Relaxed structures from a DFT study of these cases:
- a regular Si-Si bond with added H near the interface of SiO2 on Si(001) (model 2)
- a regular Si-Si bond near the interface of SiO2 on Si(001) (model 2)

They can include metastable forms and reference structures, such as a clean host or a free molecule. Learned potentials proposed many of the starting structures, and made any amorphous part.

A periodic cell (H7O84Si167, net moment 1 μB), relaxed in HSE06:
258
Lattice="12.1738 0 0 0 12.1738 0 0.0833 -0.0539 29.9199" pbc="T T T"
H 12.109 8.148 0.078
Si 9.059 6.923 0.229
Si 7.031 10.721 0.552
Si 4.116 5.226 0.68
O 7.842 7.889 0.709
Si 0.923 0.367 0.83
O 8.625 5.535 0.93
H 3.537 1.187 1.145
Si 10.093 2.975 1.095
O 3.885 6.77 1.093
Si 11.154 7.727 1.115
Si 4.919 1.724 1.234
Si 0.039 4.076 1.238
O 2.043 11.398 1.17
Si 10.911 11.604 1.284
O 2.987 9.074 1.907
Si 7.315 8.824 1.964
Si 6.158 0.025 2.231
Si 8.769 4.546 2.225
Si 1.131 2.289 2.286
Si 4.748 3.727 2.374
Si 3.545 7.629 2.435
Si 9.936 1.125 2.496
Si 12.053 6.045 2.485
Si 10.995 9.623 2.494
Si 2.516 10.538 2.473
Si 6.777 4.218 3.501
Si 5.588 7.986 3.525
Si 7.943 0.638 3.647
Si 2.955 2.946 3.65
Si 9.03 9.169 3.642
Si 4.36 11.467 3.631
Si 1.798 6.662 3.72
Si 10.274 5.436 3.836
Si 0.641 10.2 3.85
Si 11.657 1.797 3.885
Si 6.197 6.076 4.83
Si 3.684 1.139 4.984
Si 7.318 2.454 4.998
Si 2.363 4.766 4.992
Si 4.945 9.693 5.043
Si 8.498 10.976 5.034
Si 9.633 7.33 5.06
Si 0.052 12.093 5.143
Si 10.982 3.641 5.172
Si 1.22 8.409 5.195
Si 4.412 5.123 6.026
Si 1.886 0.587 6.428
Si 5.506 1.775 6.354
Si 9.118 3.019 6.433
Si 7.849 6.677 6.417
Si 11.489 7.888 6.448
Si 3.073 9.166 6.419
Si 6.714 10.335 6.42
Si 10.337 11.533 6.417
Si 0.623 4.278 6.5
H 3.996 6.377 7.05
Si 4.907 3.583 7.718
Si 9.74 1.186 7.772
Si 1.243 2.412 7.781
Si 8.505 4.858 7.772
Si 12.137 6.099 7.826
Si 7.275 8.511 7.775
Si 10.931 9.729 7.798
Si 2.465 10.964 7.798
Si 6.108 12.151 7.752
Si 3.564 7.59 8.026
Si 7.922 0.583 9.121
Si 11.581 1.784 9.127
Si 3.064 3.051 9.116
Si 6.685 4.254 9.126
Si 9.098 9.118 9.136
Si 0.609 10.342 9.132
Si 4.292 11.584 9.135
Si 10.316 5.463 9.163
Si 1.755 6.75 9.216
Si 5.499 7.983 9.223
Si 3.667 1.221 10.498
Si 7.284 2.394 10.468
Si 10.941 3.604 10.469
Si 2.442 4.884 10.469
Si 6.091 6.1 10.487
Si 9.719 7.321 10.501
Si 4.881 9.81 10.55
Si 8.525 10.95 10.502
Si 12.188 12.145 10.523
Si 1.181 8.571 10.569
Si 9.112 2.967 11.815
Si 0.596 4.258 11.792
Si 4.268 5.494 11.828
Si 1.858 0.575 11.877
Si 5.483 1.805 11.874
Si 7.903 6.737 11.86
Si 11.508 7.961 11.894
Si 3.038 9.204 11.886
Si 6.706 10.409 11.882
Si 10.358 11.512 11.881
Si 1.244 2.45 13.139
Si 8.497 4.829 13.092
Si 12.116 6.078 13.133
Si 3.684 7.349 13.148
Si 9.703 1.145 13.214
Si 4.902 3.669 13.178
Si 7.347 8.614 13.225
Si 6.035 -0.016 13.291
Si 10.96 9.742 13.351
Si 2.426 10.96 13.361
Si 11.594 1.801 14.446
Si 1.796 6.748 14.375
Si 3.078 3.046 14.492
Si 6.741 4.273 14.529
Si 10.267 5.427 14.463
Si 5.514 7.972 14.512
Si 7.873 0.537 14.615
Si 9.119 9.18 14.718
Si 0.595 10.358 14.775
Si 4.263 11.513 14.759
Si 2.541 4.99 15.679
Si 10.968 3.602 15.774
Si 6.355 6.212 15.804
Si 7.399 2.457 15.864
Si 9.397 7.118 15.86
Si 12.147 0.158 16.016
Si 3.659 1.298 15.957
Si 1.155 8.354 15.97
Si 4.856 9.577 16.118
Si 8.477 10.996 16.167
O 7.867 6.659 16.424
Si 0.608 4.491 16.936
Si 4.224 6.04 17.008
Si 11.48 7.291 17.114
Si 10.1 0.281 17.244
Si 5.555 1.998 17.194
Si 9.352 2.608 17.187
Si 1.788 0.936 17.339
Si 3.208 8.222 17.28
Si 6.739 9.972 17.549
O 12.113 5.857 17.575
O 5.306 3.348 18.063
H 2.157 11.986 18.235
O 5.995 0.857 18.252
Si 1.458 3.022 18.504
O 11.326 8.076 18.517
O 9.141 3.372 18.648
Si 4.266 4.418 18.684
O 2.999 8.5 18.89
O 2.887 3.63 19.019
Si 6.011 11.621 19.022
O 9.93 10.166 19.169
O 8.832 7.864 19.425
Si 7.282 8.411 19.357
Si 10.496 11.661 19.4
O 6.257 7.143 19.509
Si 10.248 8.643 19.549
O 4.528 11.375 19.632
O 0.484 2.946 19.795
O 12.063 11.701 19.857
O 4.877 4.952 20.081
Si 8.914 3.213 20.247
O 7.059 11.713 20.256
O 7.904 1.987 20.51
Si 2.939 8.317 20.498
O 9.644 0.068 20.649
H 7.068 9.231 20.57
Si 5.386 6.369 20.654
O 2.329 0.024 20.81
O 1.445 7.892 20.942
Si 8.121 0.473 21.025
O 10.326 2.891 20.955
O 8.256 4.5 20.982
O 4.077 7.268 21.002
O 10.98 8.642 20.976
Si 3.65 11.264 20.978
Si 11.907 2.76 21.201
O 3.232 9.73 21.201
Si 0.753 12.109 21.177
Si 12.204 7.897 21.725
O 0.18 1.319 21.771
O 11.723 6.364 21.824
O 6.319 5.99 21.931
O 4.546 11.697 22.239
O 0.133 3.849 22.304
Si 7.348 4.784 22.307
O 0.636 10.981 22.297
H 7.938 0.342 22.471
O 6.59 3.415 22.748
Si 12.014 5.278 22.967
O 0.128 8.626 23.175
O 8.254 5.209 23.586
Si 12.227 10.199 23.563
O 4.987 1.556 23.742
O 1.152 5.772 23.744
Si 4.609 -0.005 23.775
O 10.716 10.726 23.807
O 10.815 5.286 24.03
Si 6.119 2.635 24.089
O 3.162 11.912 24.445
Si 9.425 4.782 24.627
O 5.724 11.379 24.621
O 7.339 1.858 24.831
O 9.553 3.171 24.758
O 8.211 10.616 24.784
O 0.98 10.485 24.863
O 3.234 5.208 25.041
O 5.605 6.339 24.965
O 6.325 8.861 24.963
Si 9.728 11.079 25.036
O 5.476 3.729 25.074
O 9.659 0.522 25.225
Si 1.651 5.388 25.214
Si 6.73 10.372 25.355
Si 8.838 1.902 25.451
Si 4.745 5.082 25.507
Si 2.391 10.97 25.498
O 0.982 3.962 25.635
Si 6.041 7.585 25.892
O 3.309 9.701 25.895
O 9.194 5.46 26.081
O 1.274 6.603 26.219
O 10.306 10.17 26.238
O 2.908 2.428 26.593
O 7.365 7.229 26.742
O 0.449 1.546 26.848
Si 1.378 2.896 26.794
O 4.845 7.892 26.931
O 2.138 11.742 26.889
O 8.774 2.191 27.035
O 6.666 10.522 26.984
O 4.747 5.135 27.122
H 3.623 2.645 27.196
Si 8.273 6.014 27.29
Si 3.728 8.986 27.293
O 12.018 8.491 27.512
Si 1.09 7.42 27.604
Si 11.125 9.86 27.584
Si 0.897 0.212 27.685
O 7.311 4.795 27.773
O 2.423 8.286 27.936
O 12.001 11.194 27.86
O 5.434 2.896 28.102
O 1.149 3.686 28.167
Si 5.779 4.486 28.164
O 5.513 0.271 28.281
O 4.424 10.032 28.327
Si 5.837 10.846 28.365
O 9.285 0.128 28.529
O 9.138 6.584 28.539
Si 8.881 1.694 28.551
O 0.924 6.272 28.752
O 10.006 9.769 28.774
Si 5.869 1.65 29.056
O 1.269 0.703 29.184
O 7.461 1.799 29.307
Si 1.316 4.782 29.317
O 9.887 2.619 29.41
O 5.492 5.107 29.617
Si 9.393 11.066 29.607
O 2.883 4.719 29.774

A periodic cell (H7O84Si167, charge -1), relaxed in HSE06:
258
Lattice="12.1738 0 0 0 12.1738 0 0.0833 -0.0539 29.9199" pbc="T T T"
H 12.082 8.153 0.067
Si 9.045 6.935 0.239
Si 7.035 10.741 0.561
Si 4.108 5.24 0.693
O 7.827 7.91 0.694
Si 0.932 0.394 0.847
O 8.599 5.553 0.946
H 3.529 1.213 1.145
Si 10.068 2.999 1.112
O 3.883 6.787 1.09
Si 11.139 7.742 1.119
Si 4.915 1.741 1.248
Si 0.022 4.092 1.249
O 2.044 11.418 1.177
Si 10.915 11.625 1.294
O 2.984 9.09 1.895
Si 7.307 8.837 1.964
Si 6.149 0.037 2.239
Si 1.133 2.322 2.31
Si 8.744 4.573 2.252
Si 4.743 3.744 2.387
Si 3.542 7.648 2.437
Si 9.929 1.141 2.502
Si 12.048 6.065 2.488
Si 10.998 9.639 2.499
Si 2.517 10.549 2.48
Si 6.752 4.255 3.54
Si 5.586 8.014 3.523
Si 7.934 0.658 3.65
Si 9.027 9.183 3.636
Si 4.358 11.469 3.643
Si 2.956 2.981 3.686
Si 1.79 6.68 3.72
Si 10.271 5.451 3.841
Si 11.653 1.804 3.893
Si 0.649 10.194 3.861
Si 6.142 6.122 4.867
Si 3.686 1.146 4.987
Si 7.304 2.467 5.004
Si 2.389 4.824 5.031
Si 8.491 10.992 5.028
Si 9.634 7.346 5.058
Si 4.911 9.689 5.061
Si 0.058 12.092 5.139
Si 10.978 3.65 5.174
Si 1.261 8.42 5.217
Si 4.309 5.451 6.235
Si 1.905 0.54 6.429
Si 5.482 1.832 6.369
Si 9.11 3.03 6.43
Si 7.846 6.698 6.408
Si 11.504 7.885 6.431
Si 6.701 10.356 6.405
Si 10.338 11.534 6.409
Si 0.627 4.271 6.495
Si 3.154 8.962 6.51
Si 6.094 0.006 7.736
Si 4.865 3.686 7.713
Si 9.738 1.189 7.763
Si 1.254 2.386 7.768
Si 8.487 4.865 7.767
Si 12.118 6.091 7.821
Si 7.291 8.54 7.766
Si 10.948 9.726 7.783
Si 2.502 10.876 7.757
Si 3.76 7.016 7.922
H 4.173 5.658 8.857
Si 7.917 0.582 9.106
Si 11.582 1.784 9.112
Si 3.061 3.049 9.106
Si 6.669 4.256 9.118
Si 1.769 6.734 9.145
Si 9.118 9.12 9.12
Si 0.63 10.346 9.105
Si 4.285 11.579 9.112
Si 10.301 5.457 9.151
Si 5.502 7.959 9.154
Si 7.284 2.395 10.45
Si 2.439 4.892 10.43
Si 3.659 1.212 10.475
Si 10.942 3.602 10.459
Si 6.094 6.111 10.46
Si 9.722 7.316 10.489
Si 1.198 8.557 10.511
Si 4.877 9.785 10.49
Si 8.527 10.946 10.482
Si 12.194 12.141 10.499
Si 5.479 1.797 11.85
Si 9.113 2.96 11.798
Si 0.607 4.251 11.771
Si 4.269 5.492 11.789
Si 7.904 6.727 11.844
Si 3.043 9.19 11.849
Si 6.698 10.382 11.841
Si 1.858 0.569 11.862
Si 11.533 7.947 11.856
Si 10.364 11.505 11.858
Si 1.24 2.444 13.121
Si 4.901 3.67 13.149
Si 8.505 4.825 13.077
Si 12.119 6.067 13.113
Si 3.687 7.338 13.121
Si 9.708 1.137 13.194
Si 7.352 8.605 13.202
Si 10.973 9.728 13.319
Si 2.429 10.945 13.331
Si 6.034 12.139 13.255
Si 11.595 1.793 14.432
Si 10.272 5.422 14.449
Si 1.798 6.744 14.353
Si 3.08 3.042 14.467
Si 6.742 4.266 14.504
Si 5.516 7.966 14.488
Si 7.871 0.523 14.585
Si 9.127 9.172 14.69
Si 4.263 11.504 14.732
Si 0.601 10.35 14.751
Si 2.542 4.985 15.656
Si 7.399 2.445 15.836
Si 10.971 3.596 15.76
Si 6.358 6.207 15.78
Si 9.398 7.113 15.839
Si 3.662 1.292 15.933
Si 12.152 0.149 15.997
Si 1.156 8.347 15.951
Si 4.856 9.57 16.095
Si 8.484 10.989 16.141
O 7.867 6.658 16.409
Si 0.612 4.489 16.916
Si 4.226 6.037 16.983
Si 11.481 7.286 17.096
Si 10.103 0.278 17.222
Si 5.557 1.992 17.171
Si 9.35 2.602 17.165
Si 1.792 0.933 17.32
Si 3.208 8.216 17.261
Si 6.74 9.97 17.525
O 12.115 5.852 17.562
O 5.311 3.343 18.043
O 5.992 0.857 18.241
H 2.162 11.991 18.225
Si 1.464 3.023 18.484
O 11.327 8.063 18.508
O 9.129 3.362 18.632
Si 4.272 4.417 18.658
O 2.997 8.495 18.875
O 2.895 3.627 19.003
Si 6.015 11.617 19.003
O 9.941 10.165 19.153
Si 7.281 8.416 19.338
O 8.832 7.87 19.42
Si 10.5 11.664 19.378
O 6.262 7.144 19.497
Si 10.252 8.642 19.534
O 4.535 11.371 19.627
O 0.498 2.96 19.786
O 12.066 11.706 19.847
O 4.883 4.948 20.059
Si 8.914 3.209 20.23
O 7.064 11.712 20.239
O 7.906 1.985 20.512
Si 2.941 8.313 20.481
O 9.649 0.066 20.632
Si 5.388 6.365 20.634
H 7.062 9.233 20.553
O 2.333 0.021 20.803
O 10.331 2.892 20.932
O 1.448 7.891 20.938
Si 8.126 0.466 21.011
O 8.26 4.496 20.973
O 4.078 7.262 20.987
O 10.984 8.648 20.964
Si 3.654 11.26 20.968
Si 11.912 2.77 21.184
O 3.234 9.726 21.188
Si 0.755 12.116 21.165
Si 12.205 7.905 21.717
O 0.188 1.33 21.756
O 11.718 6.374 21.826
O 6.317 5.985 21.916
O 4.542 11.692 22.237
O 0.123 3.857 22.296
Si 7.349 4.784 22.295
O 0.632 10.996 22.294
H 7.945 0.327 22.457
O 6.594 3.415 22.744
Si 12.007 5.284 22.965
O 0.128 8.64 23.167
O 8.251 5.215 23.576
Si 12.227 10.211 23.559
O 4.99 1.556 23.732
O 1.143 5.777 23.745
Si 4.61 -0.005 23.77
O 10.715 10.736 23.808
O 10.808 5.293 24.029
Si 6.116 2.641 24.085
O 3.164 11.92 24.446
Si 9.416 4.79 24.625
O 5.726 11.382 24.615
O 7.332 1.868 24.838
O 9.544 3.179 24.753
O 8.212 10.62 24.79
O 0.982 10.498 24.858
O 3.227 5.226 25.036
O 5.602 6.345 24.966
O 6.324 8.867 24.969
Si 9.727 11.089 25.038
O 5.463 3.737 25.06
O 9.653 0.532 25.223
Si 1.644 5.401 25.217
Si 6.729 10.379 25.361
Si 8.833 1.913 25.455
Si 4.737 5.089 25.505
Si 2.39 10.984 25.501
O 0.975 3.976 25.639
Si 6.036 7.591 25.897
O 3.306 9.715 25.901
O 9.18 5.466 26.079
O 1.268 6.619 26.217
O 10.312 10.185 26.239
O 2.908 2.458 26.579
O 7.358 7.234 26.748
Si 1.376 2.912 26.801
O 0.449 1.561 26.856
O 4.835 7.899 26.929
O 2.136 11.762 26.888
O 8.778 2.205 27.037
O 6.662 10.537 26.986
O 4.737 5.137 27.118
H 3.616 2.626 27.206
Si 8.263 6.016 27.297
Si 3.725 8.996 27.299
O 12.016 8.504 27.511
Si 1.085 7.43 27.609
Si 11.124 9.875 27.59
Si 0.899 0.228 27.697
O 7.296 4.797 27.77
O 2.419 8.298 27.938
O 12.006 11.206 27.862
O 5.421 2.901 28.103
O 1.15 3.699 28.173
Si 5.764 4.49 28.167
O 5.5 0.28 28.286
O 4.426 10.038 28.33
Si 5.839 10.858 28.378
O 9.292 0.149 28.533
O 9.128 6.58 28.545
Si 8.877 1.712 28.559
O 0.919 6.279 28.749
O 10.003 9.789 28.774
Si 5.857 1.658 29.066
O 1.272 0.72 29.192
O 7.451 1.809 29.299
Si 1.306 4.792 29.332
O 9.867 2.647 29.421
O 5.478 5.114 29.616
Si 9.397 11.088 29.617
O 2.872 4.732 29.786
